Relaxed structures: P21/c HfO2(111) on P2/c InTaO4(11-1)

1 cell of HfO2(111) on 1 of InTaO4(11-1), with [1-10] along [101]; the film is strained by +2.2% and −4.5% in the plane and +1.3% along its normal. The learned potential PET-MAD placed the film on the substrate, for up to three pairs of terminations. DFT then relaxed up to 6 Å on each side of the interface, with the rest of the substrate held and the rest of the film rigid, and the same atoms of each slab alone.

The interface (28 Hf, 12 In, 104 O and 12 Ta atoms), relaxed in r2SCAN+rVV10:
156
Lattice="6.992 0 0 3.2638 6.7951 0 0 0 50.4" pbc="T T F"
O 2.046 0.808 6.505
O 4.726 0.905 6.63
O 7.123 2.926 6.758
In 5.138 2.872 7.319
O 3.05 3.401 7.33
O 5.322 5.087 7.337
Ta 6.765 6.567 7.446
Ta 1.534 2.198 7.656
In 3.319 5.516 7.872
O 8.195 5.458 8.199
O 7.218 0.721 8.536
O 3.014 0.87 8.856
O 5.347 2.683 9.443
O 8.118 2.791 9.579
O 3.483 4.798 9.895
Ta 6.787 1.381 10.348
In 8.376 4.736 10.352
O 6.299 5.239 10.513
O 5.368 0.139 10.648
Ta 4.912 3.993 10.848
In 3.288 0.632 10.901
O 1.178 0.56 11.345
O 3.494 2.603 11.592
O 6.291 2.708 11.762
O 8.622 4.545 12.491
O 4.427 4.65 12.661
O 6.747 6.705 12.918
Ta 3.028 3.243 13.413
In 4.66 6.618 13.426
O 6.302 0.316 13.577
O 1.619 2.018 13.714
In 6.524 2.512 13.864
Ta 8.156 5.887 13.878
O 4.438 2.425 14.373
O 6.758 4.479 14.63
O 2.562 4.584 14.8
O 4.894 6.421 15.529
O 7.69 6.526 15.699
O 6.747 1.786 15.956
In 4.66 1.699 16.464
Ta 6.292 5.119 16.45
O 2.574 2.192 16.614
O 4.882 3.894 16.752
Ta 1.164 0.967 16.916
In 2.796 4.388 16.902
O 7.702 4.301 17.41
O 10.022 6.355 17.668
O 5.826 6.46 17.838
O 4.894 1.502 18.567
O 7.699 1.605 18.733
O 3.02 3.666 18.991
Ta 6.299 0.195 19.498
In 7.925 3.573 19.485
O 5.843 4.083 19.628
O 8.146 5.771 19.788
Ta 4.444 2.86 19.939
In 6.06 6.283 19.93
O 3.988 6.2 20.457
O 3.041 1.442 20.741
O 5.857 1.568 20.859
O 8.172 3.347 21.577
O 4.01 3.485 21.754
O 6.265 5.576 21.998
Ta 2.593 2.091 22.543
In 4.188 5.428 22.565
O 9.13 6.008 22.579
Ta 7.714 4.772 22.896
O 1.212 0.841 22.996
In 6.108 1.452 22.959
O 4.043 1.365 23.507
O 6.458 3.393 23.781
O 2.238 3.571 23.826
O 4.356 5.108 24.685
O 7.384 5.569 24.66
O 6.152 0.773 25.007
O 2.373 1.496 25.49
Hf 4.176 0.594 25.608
Hf 6.06 4.144 25.689
Hf 0.872 0.136 25.765
Hf 2.753 3.663 25.851
O 4.604 2.731 26.152
O 7.81 3.562 26.421
O 5.934 6.003 26.681
O 3.036 5.438 26.875
O 0.534 1.032 27.539
O 4.686 0.453 27.629
O 2.704 2.881 27.873
O 5.953 3.814 28.114
Hf 4.492 2.387 28.547
Hf 7.759 2.829 28.456
Hf 6.413 5.941 28.736
Hf 9.678 6.416 28.685
O 8.225 4.945 29.09
O 4.496 5.941 29.332
O 6.231 1.572 29.581
O 3.459 0.887 29.779
O 4.075 3.37 30.262
O 1.32 2.678 30.506
O 6.322 5.032 30.724
O 9.585 6.121 30.954
Hf 4.405 5.111 31.31
Hf 8.143 4.636 31.399
Hf 3.076 1.92 31.522
Hf 6.815 1.446 31.609
O 1.634 0.435 31.965
O 4.899 1.528 32.196
O 2.908 3.88 32.414
O 7.142 3.187 32.657
O 7.726 5.694 33.109
O 4.97 5.002 33.353
O 6.708 0.561 33.571
O 2.98 1.651 33.801
Hf 1.537 0.166 34.246
Hf 4.792 0.641 34.157
Hf 6.727 4.245 34.369
Hf 3.473 3.771 34.456
O 5.284 2.76 34.812
O 8.549 3.853 35.043
O 6.558 6.204 35.261
O 3.8 5.512 35.504
O 1.12 1.224 35.956
O 5.357 0.532 36.2
O 3.366 2.886 36.418
O 6.63 3.975 36.648
Hf 1.45 2.966 37.004
Hf 5.187 2.491 37.093
Hf 3.385 6.57 37.216
Hf 7.124 6.096 37.303
O 8.935 5.085 37.659
O 5.207 6.178 37.89
O 6.945 1.734 38.108
O 4.187 1.041 38.351
O 4.795 3.503 38.827
O 2.018 2.838 39.058
O 7.038 5.254 39.267
O 3.297 6.282 39.507
Hf 5.105 5.251 39.82
Hf 8.846 4.809 39.944
Hf 3.742 2.053 40.084
Hf 7.5 1.618 40.196
O 2.274 0.573 40.501
O 5.553 1.545 40.753
O 3.617 4.01 40.96
O 7.776 3.393 41.157
O 8.611 5.777 41.724
O 5.728 5.134 41.806
O 7.446 0.966 42.296
O 3.615 1.745 42.353
Hf 5.438 0.824 42.697
Hf 2.235 0.105 42.753
Hf 7.505 4.339 42.949
Hf 4.061 3.965 43.009
O 5.803 2.95 43.441
O 2.194 3.739 43.724
O 7.297 6.335 43.732
O 4.39 5.693 43.905

The strained slab of P21/c HfO2(111) alone (28 Hf and 56 O atoms), relaxed in r2SCAN+rVV10:
84
Lattice="6.992 0 0 3.2638 6.7951 0 0 0 33.6" pbc="T T F"
O 7.156 5.528 7.214
O 6.083 0.691 7.408
O 4.241 4.885 7.386
O 2.46 1.472 7.677
Hf 4.211 0.461 8.106
Hf 0.772 0.089 8.168
Hf 2.833 3.595 8.417
Hf 6.036 4.321 8.358
O 4.657 2.672 8.76
O 7.822 3.469 8.829
O 5.82 6.093 9.304
O 2.947 5.435 9.402
O 0.498 1.035 9.955
O 4.665 0.41 10.149
O 2.717 2.872 10.361
O 5.99 3.856 10.604
Hf 7.763 2.812 10.915
Hf 4.531 2.372 11.026
Hf 9.689 6.41 11.17
Hf 6.436 5.968 11.29
O 8.244 4.932 11.602
O 4.507 5.981 11.847
O 6.254 1.59 12.052
O 3.486 0.918 12.284
O 4.085 3.38 12.755
O 1.329 2.688 13
O 6.331 5.042 13.217
O 9.595 6.131 13.447
Hf 4.415 5.122 13.804
Hf 8.152 4.647 13.892
Hf 3.086 1.931 14.016
Hf 6.825 1.457 14.103
O 1.644 0.446 14.459
O 4.908 1.539 14.69
O 2.917 3.89 14.908
O 7.152 3.198 15.151
O 7.735 5.705 15.602
O 4.98 5.013 15.847
O 6.718 0.572 16.064
O 2.989 1.661 16.294
Hf 1.547 0.177 16.739
Hf 4.801 0.651 16.651
Hf 6.737 4.255 16.863
Hf 3.483 3.781 16.95
O 5.294 2.771 17.305
O 8.559 3.863 17.537
O 6.568 6.215 17.755
O 3.81 5.522 17.998
O 1.13 1.234 18.449
O 5.366 0.543 18.694
O 3.376 2.897 18.911
O 6.64 3.986 19.141
Hf 1.46 2.976 19.498
Hf 5.197 2.501 19.586
Hf 3.395 6.58 19.71
Hf 7.133 6.106 19.797
O 8.944 5.095 20.152
O 5.217 6.188 20.384
O 6.954 1.745 20.602
O 4.197 1.052 20.845
O 4.804 3.513 21.321
O 2.028 2.849 21.551
O 7.047 5.264 21.761
O 3.307 6.293 22
Hf 5.115 5.262 22.313
Hf 8.856 4.819 22.438
Hf 3.752 2.063 22.578
Hf 7.51 1.628 22.69
O 2.283 0.584 22.995
O 5.563 1.556 23.247
O 3.627 4.02 23.454
O 7.786 3.404 23.651
O 8.621 5.787 24.218
O 5.738 5.144 24.299
O 7.456 0.976 24.79
O 3.625 1.756 24.847
Hf 2.245 0.116 25.246
Hf 5.448 0.835 25.19
Hf 7.514 4.35 25.443
Hf 4.071 3.975 25.503
O 5.813 2.961 25.934
O 2.204 3.749 26.217
O 7.307 6.346 26.226
O 4.4 5.704 26.398
